Relaxed crystal structures

La2NiBi (Pnma), relaxed in r2SCAN+rVV10:
{"group": "Pnma", "cell": {"a": 8.366, "b": 4.616, "c": 11.892}, "sites": [["La", "4c", 0.0392, 0.25, 0.1973], ["La", "4c", 0.2757, 0.25, 0.9494], ["Ni", "4c", 0.4445, 0.25, 0.5168], ["Bi", "4c", 0.1675, 0.25, 0.6565]]}

La4NiRu2Si (Pm), relaxed in r2SCAN+rVV10:
{"group": "Pm", "cell": {"a": 8.5, "b": 3.913, "c": 6.048, "beta": 110.24}, "sites": [["La", "1a", 0.32, 0, 0.278], ["La", "1a", 0.8058, 0, 0.2901], ["La", "1b", 0.1923, 0.5, 0.7282], ["La", "1b", 0.6567, 0.5, 0.7313], ["Ru", "1b", 0.0233, 0.5, 0.1554], ["Si", "1a", 0.9656, 0, 0.8953], ["Ni", "1b", 0.5334, 0.5, 0.165], ["Ru", "1a", 0.4629, 0, 0.8502]]}

LaTh2Ni (Pnma), relaxed in r2SCAN+rVV10:
{"group": "Pnma", "cell": {"a": 7.035, "b": 9.838, "c": 6.335}, "sites": [["La", "4c", 0.0486, 0.25, 0.8504], ["Th", "8d", 0.1837, 0.0648, 0.3562], ["Ni", "4c", 0.8974, 0.25, 0.379]]}

La8CoNi3 (Pm), relaxed in r2SCAN+rVV10:
{"group": "Pm", "cell": {"a": 6.975, "b": 5.37, "c": 8.393, "beta": 90.24}, "sites": [["La", "1a", 0.853, 0, 0.08], ["La", "1b", 0.604, 0.5, 0.5823], ["La", "1b", 0.1037, 0.5, 0.8594], ["La", "1a", 0.3388, 0, 0.3614], ["La", "1a", 0.9637, 0, 0.6385], ["La", "1b", 0.4809, 0.5, 0.1384], ["La", "1b", -0.0227, 0.5, 0.3035], ["La", "1a", 0.4557, 0, 0.8178], ["Co", "1a", 0.2242, 0, 0.0144], ["Ni", "1b", 0.2292, 0.5, 0.525], ["Ni", "1b", 0.7278, 0.5, 0.92], ["Ni", "1a", 0.7203, 0, 0.4092]]}

La8Ni2RuCu (Pm), relaxed in r2SCAN+rVV10:
{"group": "Pm", "cell": {"a": 7.152, "b": 5.248, "c": 8.621, "beta": 91.03}, "sites": [["La", "1a", 0.845, 0, 0.08], ["La", "1b", 0.6328, 0.5, 0.5708], ["La", "1b", 0.0946, 0.5, 0.8631], ["La", "1a", 0.3434, 0, 0.3642], ["La", "1a", 0.9694, 0, 0.6326], ["La", "1b", 0.4841, 0.5, 0.1254], ["La", "1b", 0.9798, 0.5, 0.2924], ["La", "1a", 0.4606, 0, 0.81], ["Ru", "1a", 0.2336, 0, 0.0222], ["Cu", "1b", 0.2308, 0.5, 0.5489], ["Ni", "1b", 0.7266, 0.5, 0.9133], ["Ni", "1a", 0.7279, 0, 0.3981]]}

LaNiSi2 (Cmcm), relaxed in revTPSS:
{"group": "Cmcm", "cell": {"a": 4.177, "b": 16.468, "c": 4.085}, "sites": [["La", "4c", 0, 0.1081, 0.25], ["Ni", "4c", 0, 0.3176, 0.25], ["Si", "4c", 0, 0.4591, 0.25], ["Si", "4c", 0, 0.75, 0.25]]}

La4Ni3IrAl4 (Pm), relaxed in r2SCAN+rVV10:
{"group": "Pm", "cell": {"a": 6.981, "b": 4.393, "c": 7.841, "beta": 90.76}, "sites": [["La", "1a", 0.025, 0, 0.68], ["La", "1b", 0.4313, 0.5, 0.1674], ["La", "1b", 0.9315, 0.5, 0.3335], ["La", "1a", 0.5315, 0, 0.8303], ["Ir", "1a", 0.2515, 0, 0.3797], ["Ni", "1b", 0.2027, 0.5, 0.8788], ["Ni", "1b", 0.7037, 0.5, 0.6285], ["Ni", "1a", 0.761, 0, 0.1231], ["Al", "1a", 0.1059, 0, 0.0652], ["Al", "1b", 0.3554, 0.5, 0.5612], ["Al", "1b", 0.8566, 0.5, 0.9453], ["Al", "1a", 0.6078, 0, 0.4427]]}

La4CoNi3Al4 (Pmc21), relaxed in r2SCAN+rVV10:
{"group": "Pmc2_1", "cell": {"a": 8.783, "b": 7.726, "c": 6.917}, "sites": [["La", "2a", 0, 0.4125, 0.0558], ["La", "2b", 0.5, 0.4157, 0.0488], ["La", "4c", 0.2444, 0.0789, 0.9439], ["Co", "2a", 0, 0.1409, 0.2621], ["Ni", "2b", 0.5, 0.125, 0.2737], ["Ni", "4c", 0.2533, 0.3736, 0.7209], ["Al", "2a", 0, 0.8096, 0.1147], ["Al", "2b", 0.5, 0.8116, 0.1205], ["Al", "4c", 0.248, 0.6882, 0.8736]]}

La12CoNi9Ir2Al12 (Pm), relaxed in r2SCAN+rVV10:
{"group": "Pm", "cell": {"a": 6.961, "b": 13.174, "c": 7.806, "beta": 90.57}, "sites": [["La", "1a", 0.052, 0, 0.667], ["La", "1a", 0.5526, 0, 0.8341], ["La", "2c", 0.0406, 0.332, 0.6744], ["La", "2c", 0.5485, 0.3335, 0.8271], ["La", "2c", 0.9437, 0.1638, 0.3274], ["La", "2c", 0.4497, 0.1653, 0.1655], ["La", "1b", 0.9497, 0.5, 0.3284], ["La", "1b", 0.4471, 0.5, 0.1621], ["Ni", "1a", 0.274, 0, 0.3737], ["Co", "1a", 0.7645, 0, 0.1102], ["Ir", "2c", 0.2677, 0.3325, 0.3749], ["Ni", "2c", 0.7778, 0.3331, 0.1196], ["Ni", "2c", 0.7198, 0.1666, 0.6228], ["Ni", "2c", 0.22, 0.1662, 0.8736], ["Ni", "1b", 0.7203, 0.5, 0.6239], ["Ni", "1b", 0.2191, 0.5, 0.8726], ["Al", "1a", 0.116, 0, 0.0576], ["Al", "1a", 0.6193, 0, 0.4395], ["Al", "2c", 0.1226, 0.3316, 0.0611], ["Al", "2c", 0.6247, 0.3336, 0.4377], ["Al", "2c", 0.8729, 0.1639, 0.939], ["Al", "2c", 0.3731, 0.1674, 0.5579], ["Al", "1b", 0.8736, 0.5, 0.9397], ["Al", "1b", 0.3718, 0.5, 0.5565]]}

La12CoNi9Ir2Al12 (Pm), relaxed in r2SCAN+rVV10:
{"group": "Pm", "cell": {"a": 11.363, "b": 13.14, "c": 5.144, "beta": 101.71}, "sites": [["La", "1a", 0.135, 0, 0.825], ["La", "2c", 0.1278, 0.3327, 0.8224], ["La", "1a", 0.89, 0, 0.1691], ["La", "2c", 0.8905, 0.332, 0.1679], ["La", "1b", 0.6344, 0.5, 0.8232], ["La", "2c", 0.6331, 0.1676, 0.8218], ["La", "1b", 0.3811, 0.5, 0.1728], ["La", "2c", 0.3805, 0.1652, 0.1735], ["Co", "1a", 0.2069, 0, 0.3899], ["Ni", "2c", 0.2098, 0.3328, 0.3815], ["Ni", "1a", 0.8018, 0, 0.6072], ["Ir", "2c", 0.8045, 0.332, 0.6212], ["Ni", "1b", 0.6981, 0.5, 0.3581], ["Ni", "2c", 0.702, 0.1639, 0.3594], ["Ni", "1b", 0.3093, 0.5, 0.6292], ["Ni", "2c", 0.3091, 0.1665, 0.6289], ["Al", "1a", 0.4133, 0, 0.6669], ["Al", "2c", 0.4123, 0.3331, 0.6715], ["Al", "1a", 0.5991, 0, 0.3198], ["Al", "2c", 0.5954, 0.3321, 0.3212], ["Al", "1b", 0.9116, 0.5, 0.6639], ["Al", "2c", 0.9103, 0.1622, 0.6606], ["Al", "1b", 0.1069, 0.5, 0.3321], ["Al", "2c", 0.1062, 0.1653, 0.331]]}

La12CoNi9Ir2Al12 (P31m), relaxed in r2SCAN+rVV10:
{"group": "P31m", "cell": {"a": 7.074, "c": 16.556}, "sites": [["La", "3c", 0.5804, 0, 0.126], ["La", "3c", 0.5794, 0, 0.3747], ["La", "3c", 0.5769, 0, 0.6226], ["La", "3c", 0.58, 0, 0.8717], ["Al", "3c", 0.226, 0, -0.0012], ["Al", "3c", 0.221, 0, 0.2509], ["Al", "3c", 0.2207, 0, 0.498], ["Al", "3c", 0.2222, 0, 0.7474], ["Ni", "1a", 0, 0, 0.1232], ["Co", "1a", 0, 0, 0.3743], ["Ni", "1a", 0, 0, 0.6233], ["Ni", "1a", 0, 0, 0.8741], ["Ir", "2b", "1/3", "2/3", -0.001], ["Ni", "2b", "1/3", "2/3", 0.2515], ["Ni", "2b", "1/3", "2/3", 0.4991], ["Ni", "2b", "1/3", "2/3", 0.7458]]}
